Relaxed crystal structures

Fe4B6O13 (I-42m), relaxed in HSE06:
{"group": "I-42m", "cell": {"a": 7.575, "c": 7.412}, "sites": [["Fe", "8i", 0.1565, 0.1565, 0.3558], ["B", "4d", 0, 0.5, 0.25], ["B", "8f", 0.2485, 0, 0], ["O", "2b", 0, 0, 0.5], ["O", "8i", 0.1406, 0.1406, 0.082], ["O", "16j", 0.0795, 0.3577, 0.8579]]}

FeB2O4 (I-4), relaxed in HSE06:
{"group": "I-4", "cell": {"a": 4.302, "c": 6.399}, "sites": [["Fe", "2b", 0, 0, 0.5], ["B", "2a", 0, 0, 0], ["B", "2c", 0, 0.5, 0.25], ["O", "8g", 0.1417, 0.2482, 0.1278]]}

Fe4B6O13 (Cm), relaxed in r2SCAN+U:
{"group": "Cm", "cell": {"a": 7.287, "b": 10.819, "c": 6.7, "beta": 93.66}, "sites": [["Fe", "2a", 0, 0, 0], ["Fe", "2a", 0.1703, 0, 0.4917], ["Fe", "4b", 0.3274, 0.245, 0.7598], ["B", "2a", 0.3795, 0, 0.8967], ["B", "2a", 0.7974, 0, 0.3616], ["B", "4b", 0.1469, 0.3802, 0.0613], ["B", "4b", 0.2159, 0.2793, 0.382], ["O", "2a", 0.2041, 0, 0.8097], ["O", "2a", 0.6554, 0, 0.1813], ["O", "2a", 0.9781, 0, 0.2851], ["O", "4b", 0.1372, 0.2755, 0.194], ["O", "4b", 0.2468, 0.176, 0.5006], ["O", "4b", 0.2681, 0.3881, 0.4775], ["O", "4b", 0.2982, 0.3724, 0.9385], ["O", "4b", 0.466, 0.111, 0.9351]]}

Fe4B6O13 (Cc), relaxed in r2SCAN+U:
{"group": "Cc", "cell": {"a": 14.784, "b": 9.591, "c": 8.713, "beta": 124.52}, "sites": [["Fe", "4a", 0, 0.0104, 0], ["Fe", "4a", 0.0026, 0.4556, 0.0435], ["Fe", "4a", 0.1617, 0.2764, 0.6079], ["Fe", "4a", 0.2338, 0.1834, 0.0375], ["B", "4a", 0.1717, 0.2251, 0.282], ["B", "4a", 0.236, 0.46, 0.2279], ["B", "4a", 0.2558, 0.0119, 0.7857], ["B", "4a", 0.3257, 0.1184, 0.5901], ["B", "4a", 0.3334, 0.4597, 0.5735], ["B", "4a", 0.4876, 0.2821, 0.7541], ["O", "4a", 0.0451, 0.1447, 0.4271], ["O", "4a", 0.0637, 0.2843, 0.2101], ["O", "4a", 0.1346, 0.4751, 0.5801], ["O", "4a", 0.157, 0.0831, 0.2051], ["O", "4a", 0.2253, 0.3072, 0.2063], ["O", "4a", 0.2304, 0.1485, 0.8204], ["O", "4a", 0.2412, 0.2264, 0.4837], ["O", "4a", 0.2557, 0.49, 0.9036], ["O", "4a", 0.2821, 0.006, 0.6472], ["O", "4a", 0.3346, 0.4949, 0.7286], ["O", "4a", 0.3494, 0.0519, 0.4602], ["O", "4a", 0.4211, 0.1732, 0.7516], ["O", "4a", 0.4233, 0.3899, 0.5984]]}
